Relaxed crystal structures

CsMnBr3 (P63/mmc), relaxed in PBE:
{"group": "P6_3/mmc", "cell": {"a": 7.829, "c": 6.514}, "sites": [["Cs", "2c", "1/3", "2/3", 0.25], ["Mn", "2a", 0, 0, 0], ["Br", "6h", 0.8419, 0.6838, 0.25]]}

CsCrBr3 (P63/mmc), relaxed in PBE:
{"group": "P6_3/mmc", "cell": {"a": 7.781, "c": 6.425}, "sites": [["Cs", "2c", "1/3", "2/3", 0.25], ["Cr", "2a", 0, 0, 0], ["Br", "6h", 0.8428, 0.6856, 0.25]]}

TlFeBr3 (Amm2), relaxed in PBE:
{"group": "Amm2", "cell": {"a": 6.049, "b": 7.551, "c": 13.309}, "sites": [["Tl", "2a", 0, 0, 0], ["Tl", "2b", 0.5, 0, 0.2611], ["Fe", "4c", 0.2211, 0, 0.6355], ["Br", "2a", 0, 0, 0.4741], ["Br", "2b", 0.5, 0, 0.7859], ["Br", "4d", 0, 0.2425, 0.2167], ["Br", "4e", 0.5, 0.2432, 0.5556]]}
